Relaxed structures: F-43m InAs(110) on Fm-3m PbF2(110)

1 cell of InAs(110) on 1 of PbF2(110), with [1-10] along [1-10]; the film is strained by −3.2% and −3.2% in the plane and +2.7% along its normal. The learned potential PET-MAD placed the film on the substrate, for up to three pairs of terminations. DFT then relaxed up to 6 Å on each side of the interface, with the rest of the substrate held and the rest of the film rigid, and the same atoms of each slab alone.

The interface (11 As, 18 F, 11 In and 9 Pb atoms), relaxed in r2SCAN+rVV10:
49
Lattice="4.1675 0 0 0 5.8937 0 0 0 56" pbc="T T F"
F 2.084 4.497 7.33
Pb 4.15 5.891 7.288
F 2.086 1.389 7.352
F 4.167 1.4 9.193
Pb 2.08 2.947 9.169
F 4.164 4.49 9.188
F 2.083 1.457 11.406
F 2.087 4.429 11.399
Pb 4.163 5.891 11.414
F 0 1.473 13.471
Pb 2.084 2.947 13.471
F 0 4.42 13.471
Pb 0 0 15.555
F 2.084 1.473 15.555
F 2.084 4.42 15.555
F 0 1.473 17.638
Pb 2.084 2.947 17.638
F 0 4.42 17.638
F 2.085 4.47 19.676
Pb 0.002 5.857 19.738
F 2.086 1.58 19.854
F 0.003 4.37 21.664
F 0.004 1.49 21.814
Pb 2.087 2.87 21.826
F 2.088 1.092 23.457
Pb 0.005 5.863 23.873
F 2.09 4.47 24.727
As 0.008 1.833 26.157
In 2.091 3.288 26.504
In 0.009 0.585 28.457
As 2.092 4.93 28.523
As 0.01 1.962 30.697
In 2.093 3.505 30.719
In 0.01 0.566 32.916
As 2.094 4.921 32.916
As 0.01 1.974 35.126
In 2.094 3.512 35.127
In 0.01 0.566 37.338
As 2.094 4.921 37.337
As 0.01 1.974 39.548
In 2.094 3.512 39.548
In 0.01 0.566 41.759
As 2.094 4.921 41.759
In 2.095 3.486 43.929
As 0.012 1.94 43.994
As 2.094 4.925 46.129
In 0.011 0.578 46.269
In 2.093 3.058 47.913
As 0.009 1.734 48.666

The slab of Fm-3m PbF2(110) alone (18 F and 9 Pb atoms), relaxed in r2SCAN+rVV10:
27
Lattice="4.1675 0 0 0 5.8937 0 0 0 30.24" pbc="T T F"
F 2.086 1.389 6.92
F 2.084 4.497 6.898
Pb 4.15 5.891 6.856
Pb 2.08 2.947 8.737
F 4.167 1.4 8.76
F 4.164 4.49 8.755
F 2.083 1.457 10.974
F 2.087 4.429 10.967
Pb 4.163 5.891 10.981
F 0 1.473 13.038
Pb 2.084 2.947 13.038
F 0 4.42 13.038
Pb 0 0 15.122
F 2.084 1.473 15.122
F 2.084 4.42 15.122
F 0 1.473 17.206
Pb 2.084 2.947 17.206
F 0 4.42 17.206
Pb 0.002 0 19.248
F 2.087 1.456 19.259
F 2.086 4.436 19.261
F 0.001 1.403 21.471
Pb 2.086 2.946 21.48
F 0.003 4.489 21.471
F 2.086 1.386 23.293
F 2.087 4.503 23.293
Pb 0.001 5.892 23.352

The strained slab of F-43m InAs(110) alone (11 As and 11 In atoms), relaxed in r2SCAN+rVV10:
22
Lattice="4.1675 0 0 0 5.8937 0 0 0 35.84" pbc="T T F"
As 0.015 1.731 6.593
In 2.099 3.056 7.345
In 0.018 0.574 8.987
As 2.101 4.921 9.129
As 0.019 1.935 11.264
In 2.102 3.482 11.326
In 0.017 0.559 13.497
As 2.1 4.915 13.497
As 0.016 1.968 15.708
In 2.1 3.506 15.708
In 0.017 0.559 17.919
As 2.1 4.915 17.918
As 0.016 1.968 20.129
In 2.1 3.506 20.13
In 0.017 0.559 22.34
As 2.1 4.915 22.34
In 2.102 3.48 24.511
As 0.018 1.934 24.575
As 2.101 4.918 26.71
In 0.018 0.572 26.85
In 2.099 3.052 28.494
As 0.016 1.728 29.247
